Relaxed structures from a DFT study of the Si vacancy at the Lomer edge dislocation in Si (Fd-3m)

They can include metastable forms and reference structures, such as a clean host or a free molecule. Learned potentials proposed many of the starting structures, and made any amorphous part.

The defect in the dipole's cell (Si559, charge +2, net moment 0.1 μB), relaxed in r2SCAN:
559
Lattice="19.118 -19.3038 -1.9265 19.1181 19.3038 1.9234 0 0 15.3992" pbc="T T T"
Si 19.116 -17.242 -0.003
Si 21.16 -15.868 -0.004
Si 17.273 -15.846 -0.004
Si 15.876 -11.684 -0.003
Si 19.611 -11.744 -0.004
Si 23.457 -11.735 -0.003
Si 12.098 -11.573 -0.002
Si 25.441 -10.374 -0.003
Si 10.186 -10.279 0
Si 14.026 -10.306 -0.002
Si 17.767 -10.321 -0.004
Si 21.538 -10.35 -0.004
Si 8.268 -6.458 0
Si 12.111 -6.46 -0.001
Si 15.817 -6.309 -0.003
Si 19.528 -6.191 -0.004
Si 23.396 -6.169 -0.004
Si 27.351 -6.044 -0.004
Si 31.275 -6.046 -0.004
Si 10.191 -5.224 0
Si 6.486 -5.007 0.001
Si 13.898 -5.01 -0.001
Si 17.577 -4.813 -0.003
Si 21.399 -4.804 -0.003
Si 25.292 -4.746 -0.005
Si 33.334 -4.748 -0.005
Si 29.314 -4.584 -0.005
Si 9.002 -1.229 0
Si 11.385 -1.23 0.001
Si 5.402 -0.754 0.001
Si 14.987 -0.754 0
Si 1.525 -0.701 0.002
Si 18.87 -0.699 0.004
Si 35.884 -0.666 0.001
Si 22.76 -0.649 0.011
Si 26.676 -0.552 0.01
Si 31.958 -0.564 -0.001
Si 18.82 -18.593 1.922
Si 17.539 -14.494 1.917
Si 21.37 -14.498 1.919
Si 19.499 -13.115 1.918
Si 23.377 -13.139 1.92
Si 15.781 -13.006 1.912
Si 10.188 -8.998 1.923
Si 14.034 -9.017 1.92
Si 17.773 -8.983 1.92
Si 21.543 -8.957 1.921
Si 25.444 -8.939 1.921
Si 29.312 -8.934 1.922
Si 8.258 -7.731 1.925
Si 12.123 -7.735 1.923
Si 15.882 -7.625 1.922
Si 19.622 -7.561 1.921
Si 23.465 -7.573 1.921
Si 27.374 -7.491 1.921
Si 10.191 -3.981 1.925
Si 6.582 -3.707 1.926
Si 13.801 -3.71 1.923
Si 17.387 -3.455 1.921
Si 21.223 -3.432 1.921
Si 25.171 -3.351 1.921
Si 33.46 -3.354 1.922
Si 29.318 -3.128 1.922
Si 8.505 -2.463 1.924
Si 11.88 -2.465 1.925
Si 4.979 -2.087 1.925
Si 15.407 -2.089 1.923
Si 19.209 -2.052 1.923
Si 23.074 -2.022 1.922
Si 35.557 -2.025 1.921
Si 27.074 -1.914 1.921
Si 31.562 -1.912 1.921
Si 7.928 1.904 1.924
Si 12.47 1.903 1.924
Si 3.901 2.029 1.923
Si 16.514 2.03 1.924
Si 20.467 2.072 1.924
Si 34.351 2.112 1.921
Si 24.476 2.154 1.923
Si 30.658 2.501 1.921
Si 10.197 3.116 1.924
Si 6.021 3.347 1.923
Si 14.381 3.344 1.925
Si 18.387 3.434 1.925
Si 22.341 3.466 1.925
Si 32.682 3.71 1.921
Si 26.211 3.761 1.925
Si 28.68 3.783 1.924
Si 8.253 7.481 1.923
Si 12.133 7.48 1.924
Si 16.046 7.566 1.924
Si 19.89 7.56 1.924
Si 23.619 7.63 1.923
Si 27.373 7.759 1.923
Si 10.193 8.921 1.923
Si 14.062 8.928 1.924
Si 17.963 8.953 1.924
Si 21.728 8.988 1.925
Si 25.455 9.028 1.924
Si 23.678 13.008 1.924
Si 16.11 13.132 1.923
Si 19.974 13.113 1.924
Si 18.106 14.498 1.923
Si 21.92 14.499 1.924
Si 19.178 -17.251 3.846
Si 21.195 -15.867 3.845
Si 17.36 -15.848 3.844
Si 15.868 -11.691 3.839
Si 19.608 -11.745 3.843
Si 23.456 -11.736 3.845
Si 12.078 -11.6 3.818
Si 21.536 -10.351 3.844
Si 25.44 -10.374 3.846
Si 14.009 -10.323 3.831
Si 17.761 -10.326 3.842
Si 12.111 -6.462 3.848
Si 15.817 -6.308 3.846
Si 19.528 -6.192 3.846
Si 23.396 -6.17 3.847
Si 27.351 -6.045 3.847
Si 31.275 -6.046 3.847
Si 10.192 -5.225 3.85
Si 13.898 -5.011 3.848
Si 17.578 -4.813 3.847
Si 21.399 -4.804 3.846
Si 25.292 -4.746 3.847
Si 33.334 -4.748 3.849
Si 29.314 -4.584 3.848
Si 9.002 -1.229 3.849
Si 11.385 -1.23 3.849
Si 5.402 -0.754 3.848
Si 14.987 -0.754 3.845
Si 1.524 -0.701 3.847
Si 18.869 -0.701 3.842
Si 22.759 -0.65 3.833
Si 35.884 -0.667 3.842
Si 26.674 -0.551 3.831
Si 31.958 -0.564 3.844
Si 7.537 0.555 3.848
Si 12.853 0.553 3.849
Si 3.586 0.674 3.848
Si 16.808 0.672 3.848
Si 20.7 0.709 3.846
Si 24.592 0.769 3.845
Si 34.063 0.755 3.846
Si 10.194 4.574 3.848
Si 6.157 4.743 3.847
Si 14.232 4.74 3.848
Si 18.138 4.802 3.845
Si 21.969 4.807 3.839
Si 25.657 5.032 3.824
Si 32.965 5.01 3.83
Si 29.209 5.155 3.769
Si 8.225 6.034 3.847
Si 12.162 6.032 3.847
Si 16.128 6.162 3.847
Si 20.006 6.186 3.844
Si 23.714 6.305 3.836
Si 31.145 6.408 3.81
Si 17.959 10.345 3.849
Si 21.725 10.325 3.85
Si 25.452 10.309 3.849
Si 14.06 10.363 3.848
Si 16.038 11.729 3.849
Si 19.878 11.744 3.849
Si 23.608 11.696 3.849
Si 12.131 11.812 3.848
Si 18.286 15.869 3.849
Si 22.113 15.854 3.849
Si 20.296 17.257 3.848
Si 10.196 -10.267 3.856
Si 8.269 -6.459 3.851
Si 6.486 -5.007 3.85
Si 28.155 1.195 3.925
Si 30.481 1.207 3.862
Si 27.393 6.526 3.88
Si 18.832 -18.591 5.772
Si 17.563 -14.491 5.769
Si 21.382 -14.497 5.77
Si 19.514 -13.11 5.77
Si 23.384 -13.137 5.771
Si 15.808 -12.997 5.769
Si 10.195 -8.994 5.78
Si 14.029 -9.028 5.759
Si 17.77 -8.987 5.768
Si 21.541 -8.959 5.77
Si 25.444 -8.94 5.771
Si 29.311 -8.935 5.772
Si 8.259 -7.732 5.776
Si 12.128 -7.731 5.776
Si 15.877 -7.632 5.766
Si 19.619 -7.563 5.77
Si 23.464 -7.574 5.771
Si 27.373 -7.492 5.772
Si 10.192 -3.981 5.774
Si 6.582 -3.706 5.774
Si 13.803 -3.708 5.771
Si 17.388 -3.454 5.77
Si 21.227 -3.425 5.766
Si 25.173 -3.341 5.767
Si 33.457 -3.348 5.772
Si 29.319 -3.122 5.773
Si 8.505 -2.463 5.773
Si 11.881 -2.464 5.774
Si 4.979 -2.085 5.774
Si 15.408 -2.086 5.771
Si 19.209 -2.047 5.77
Si 23.078 -2.008 5.764
Si 35.555 -2.019 5.77
Si 27.081 -1.899 5.77
Si 31.559 -1.903 5.774
Si 7.933 1.903 5.773
Si 12.453 1.901 5.773
Si 3.925 2.026 5.772
Si 16.461 2.023 5.772
Si 20.326 2.05 5.77
Si 24.13 2.096 5.769
Si 34.494 2.092 5.768
Si 27.617 2.477 5.776
Si 30.97 2.48 5.763
Si 10.192 3.114 5.773
Si 6.033 3.347 5.772
Si 14.353 3.344 5.773
Si 18.31 3.434 5.772
Si 22.144 3.455 5.77
Si 25.712 3.739 5.761
Si 32.895 3.718 5.762
Si 29.289 4.007 5.756
Si 8.252 7.48 5.773
Si 12.134 7.479 5.773
Si 16.047 7.564 5.772
Si 19.894 7.556 5.77
Si 23.628 7.618 5.767
Si 27.38 7.786 5.797
Si 10.193 8.92 5.772
Si 14.063 8.927 5.772
Si 17.966 8.95 5.772
Si 21.736 8.981 5.77
Si 25.451 9.032 5.779
Si 23.677 13.008 5.775
Si 16.11 13.132 5.774
Si 19.974 13.113 5.774
Si 18.106 14.499 5.774
Si 21.92 14.499 5.774
Si 19.186 -17.25 7.697
Si 21.201 -15.866 7.696
Si 17.371 -15.845 7.696
Si 15.881 -11.685 7.697
Si 19.615 -11.743 7.696
Si 23.459 -11.735 7.696
Si 12.115 -11.56 7.698
Si 25.442 -10.373 7.697
Si 10.192 -10.281 7.7
Si 14.038 -10.294 7.699
Si 17.771 -10.32 7.697
Si 21.54 -10.348 7.697
Si 8.269 -6.457 7.699
Si 12.117 -6.457 7.699
Si 15.812 -6.319 7.696
Si 19.528 -6.191 7.694
Si 23.395 -6.168 7.694
Si 27.351 -6.043 7.696
Si 31.275 -6.045 7.697
Si 10.194 -5.224 7.699
Si 6.485 -5.006 7.699
Si 13.902 -5.006 7.697
Si 17.573 -4.818 7.695
Si 21.399 -4.801 7.692
Si 25.292 -4.742 7.694
Si 33.333 -4.746 7.697
Si 29.313 -4.582 7.697
Si 9.001 -1.231 7.698
Si 11.383 -1.232 7.699
Si 5.405 -0.754 7.699
Si 14.977 -0.757 7.697
Si 1.531 -0.703 7.699
Si 18.852 -0.707 7.696
Si 22.732 -0.665 7.695
Si 35.892 -0.667 7.696
Si 26.669 -0.55 7.693
Si 31.952 -0.548 7.695
Si 7.539 0.555 7.698
Si 12.845 0.553 7.699
Si 3.592 0.675 7.698
Si 16.793 0.672 7.699
Si 20.672 0.71 7.698
Si 24.545 0.766 7.697
Si 34.08 0.763 7.696
Si 28.124 1.237 7.702
Si 30.495 1.242 7.694
Si 10.192 4.573 7.698
Si 6.161 4.743 7.697
Si 14.223 4.74 7.698
Si 18.12 4.804 7.697
Si 21.936 4.811 7.696
Si 25.61 5.026 7.695
Si 33 5.017 7.691
Si 29.301 5.233 7.695
Si 8.227 6.034 7.698
Si 12.158 6.033 7.698
Si 16.118 6.164 7.698
Si 19.987 6.192 7.698
Si 23.687 6.314 7.698
Si 27.391 6.483 7.7
Si 31.218 6.47 7.694
Si 17.96 10.343 7.698
Si 21.727 10.321 7.696
Si 25.449 10.311 7.704
Si 14.06 10.362 7.698
Si 16.039 11.728 7.698
Si 19.879 11.742 7.697
Si 23.606 11.697 7.701
Si 12.131 11.811 7.698
Si 18.284 15.872 7.697
Si 22.112 15.857 7.697
Si 20.295 17.261 7.696
Si 18.832 -18.591 9.622
Si 17.563 -14.492 9.623
Si 21.382 -14.497 9.622
Si 19.514 -13.111 9.622
Si 23.384 -13.137 9.622
Si 15.808 -12.997 9.624
Si 10.195 -8.993 9.618
Si 14.03 -9.026 9.636
Si 17.773 -8.984 9.624
Si 21.542 -8.956 9.622
Si 25.443 -8.938 9.622
Si 29.311 -8.934 9.622
Si 8.259 -7.732 9.624
Si 12.129 -7.731 9.622
Si 15.878 -7.63 9.629
Si 19.622 -7.558 9.623
Si 23.465 -7.57 9.622
Si 27.373 -7.49 9.622
Si 10.191 -3.981 9.624
Si 6.582 -3.707 9.625
Si 13.801 -3.709 9.623
Si 17.383 -3.457 9.62
Si 21.218 -3.432 9.62
Si 25.166 -3.346 9.62
Si 33.457 -3.346 9.621
Si 29.314 -3.12 9.621
Si 8.504 -2.463 9.623
Si 11.88 -2.465 9.624
Si 4.98 -2.085 9.624
Si 15.404 -2.086 9.623
Si 19.202 -2.051 9.622
Si 23.066 -2.018 9.621
Si 35.558 -2.021 9.621
Si 27.064 -1.901 9.62
Si 31.56 -1.898 9.621
Si 7.934 1.902 9.623
Si 12.449 1.901 9.624
Si 3.929 2.026 9.623
Si 16.454 2.023 9.623
Si 20.315 2.051 9.622
Si 24.114 2.095 9.622
Si 34.506 2.095 9.62
Si 27.618 2.473 9.619
Si 30.99 2.473 9.621
Si 10.191 3.114 9.623
Si 6.035 3.347 9.623
Si 14.348 3.344 9.624
Si 18.302 3.435 9.625
Si 22.132 3.458 9.624
Si 25.707 3.728 9.623
Si 32.908 3.721 9.62
Si 29.303 3.99 9.622
Si 8.253 7.481 9.623
Si 12.132 7.479 9.624
Si 16.043 7.566 9.624
Si 19.885 7.56 9.624
Si 23.612 7.626 9.624
Si 27.377 7.756 9.622
Si 10.193 8.921 9.623
Si 14.06 8.928 9.624
Si 17.96 8.953 9.624
Si 21.725 8.989 9.625
Si 25.454 9.021 9.624
Si 23.675 13.012 9.624
Si 16.11 13.132 9.624
Si 19.975 13.111 9.623
Si 18.106 14.499 9.623
Si 21.917 14.502 9.623
Si 19.179 -17.251 11.548
Si 21.195 -15.867 11.547
Si 17.361 -15.848 11.548
Si 19.608 -11.745 11.548
Si 23.456 -11.736 11.547
Si 25.44 -10.374 11.547
Si 10.196 -10.268 11.543
Si 17.762 -10.324 11.549
Si 21.536 -10.35 11.547
Si 8.269 -6.458 11.549
Si 12.112 -6.46 11.549
Si 15.819 -6.306 11.549
Si 19.53 -6.188 11.548
Si 23.396 -6.167 11.547
Si 27.351 -6.042 11.546
Si 31.274 -6.044 11.546
Si 10.192 -5.224 11.549
Si 6.486 -5.006 11.55
Si 13.898 -5.009 11.549
Si 17.579 -4.81 11.549
Si 21.401 -4.798 11.55
Si 25.293 -4.742 11.547
Si 33.333 -4.745 11.546
Si 29.313 -4.582 11.545
Si 9.001 -1.231 11.549
Si 11.383 -1.232 11.55
Si 5.405 -0.755 11.55
Si 14.978 -0.756 11.548
Si 1.531 -0.703 11.55
Si 18.852 -0.707 11.547
Si 22.732 -0.665 11.548
Si 35.892 -0.668 11.546
Si 26.67 -0.551 11.548
Si 31.952 -0.548 11.547
Si 7.539 0.555 11.549
Si 12.845 0.553 11.549
Si 3.592 0.675 11.548
Si 16.794 0.673 11.55
Si 20.672 0.71 11.548
Si 24.545 0.766 11.547
Si 34.08 0.763 11.544
Si 28.124 1.237 11.537
Si 30.495 1.242 11.549
Si 10.192 4.573 11.549
Si 6.161 4.743 11.548
Si 14.223 4.74 11.55
Si 25.61 5.026 11.55
Si 29.301 5.232 11.55
Si 8.227 6.034 11.549
Si 12.158 6.033 11.549
Si 16.118 6.164 11.55
Si 23.687 6.314 11.55
Si 27.392 6.482 11.545
Si 31.218 6.47 11.55
Si 25.449 10.312 11.543
Si 14.061 10.362 11.549
Si 16.039 11.729 11.549
Si 23.605 11.698 11.547
Si 12.131 11.812 11.549
Si 18.286 15.87 11.548
Si 22.113 15.856 11.549
Si 20.297 17.259 11.547
Si 15.869 -11.69 11.553
Si 12.078 -11.6 11.578
Si 14.01 -10.323 11.564
Si 18.12 4.804 11.551
Si 21.937 4.81 11.552
Si 33 5.016 11.55
Si 19.987 6.192 11.551
Si 17.96 10.343 11.551
Si 21.727 10.322 11.553
Si 19.879 11.743 11.551
Si 27.38 7.785 13.447
Si 18.821 -18.594 13.472
Si 17.54 -14.494 13.475
Si 21.37 -14.498 13.473
Si 19.5 -13.114 13.473
Si 23.377 -13.138 13.472
Si 15.782 -13.005 13.48
Si 10.188 -8.998 13.474
Si 14.034 -9.017 13.474
Si 17.773 -8.983 13.471
Si 21.543 -8.957 13.471
Si 25.444 -8.939 13.471
Si 29.311 -8.934 13.471
Si 8.258 -7.731 13.474
Si 12.123 -7.734 13.474
Si 15.882 -7.625 13.472
Si 19.621 -7.561 13.471
Si 23.465 -7.573 13.471
Si 27.374 -7.491 13.471
Si 10.192 -3.98 13.474
Si 6.582 -3.706 13.475
Si 13.802 -3.708 13.474
Si 17.39 -3.451 13.474
Si 21.228 -3.423 13.476
Si 25.173 -3.341 13.473
Si 33.457 -3.347 13.471
Si 29.319 -3.122 13.47
Si 8.505 -2.463 13.474
Si 11.88 -2.464 13.475
Si 4.979 -2.085 13.475
Si 15.407 -2.086 13.474
Si 19.21 -2.044 13.477
Si 23.079 -2.007 13.48
Si 35.555 -2.018 13.473
Si 27.081 -1.9 13.472
Si 31.558 -1.903 13.469
Si 7.933 1.902 13.474
Si 12.453 1.901 13.475
Si 3.925 2.026 13.474
Si 16.462 2.023 13.475
Si 20.326 2.049 13.475
Si 24.13 2.095 13.475
Si 34.494 2.092 13.472
Si 27.617 2.476 13.463
Si 30.971 2.48 13.479
Si 10.192 3.114 13.474
Si 6.033 3.346 13.473
Si 14.353 3.344 13.475
Si 18.311 3.434 13.477
Si 22.145 3.454 13.478
Si 25.713 3.738 13.484
Si 32.896 3.718 13.479
Si 29.289 4.006 13.489
Si 8.252 7.481 13.473
Si 12.134 7.479 13.474
Si 16.048 7.564 13.476
Si 19.894 7.556 13.479
Si 23.629 7.618 13.48
Si 10.193 8.92 13.474
Si 14.063 8.927 13.475
Si 17.966 8.95 13.476
Si 21.736 8.981 13.479
Si 25.451 9.032 13.468
Si 23.677 13.009 13.474
Si 16.109 13.134 13.473
Si 19.973 13.115 13.474
Si 18.105 14.501 13.474
Si 21.919 14.5 13.474
Si 28.156 1.194 15.314
Si 7.537 0.555 15.399
Si 12.852 0.553 15.399
Si 3.586 0.674 15.398
Si 16.808 0.672 15.4
Si 20.701 0.711 15.401
Si 24.595 0.769 15.4
Si 34.063 0.755 15.395
Si 30.481 1.207 15.38
Si 10.194 4.574 15.398
Si 6.157 4.743 15.398
Si 14.232 4.74 15.4
Si 18.139 4.802 15.403
Si 21.969 4.807 15.408
Si 25.658 5.031 15.421
Si 32.966 5.01 15.411
Si 8.225 6.034 15.399
Si 12.162 6.032 15.399
Si 16.128 6.161 15.402
Si 20.007 6.186 15.405
Si 23.716 6.303 15.412
Si 31.147 6.408 15.434
Si 27.394 6.525 15.366
Si 17.959 10.345 15.399
Si 21.726 10.325 15.399
Si 25.452 10.309 15.397
Si 14.06 10.363 15.398
Si 16.038 11.729 15.398
Si 19.878 11.744 15.398
Si 23.608 11.696 15.398
Si 12.131 11.812 15.397
Si 18.284 15.873 15.4
Si 22.112 15.856 15.399
Si 20.296 17.26 15.398
Si 29.21 5.155 15.476
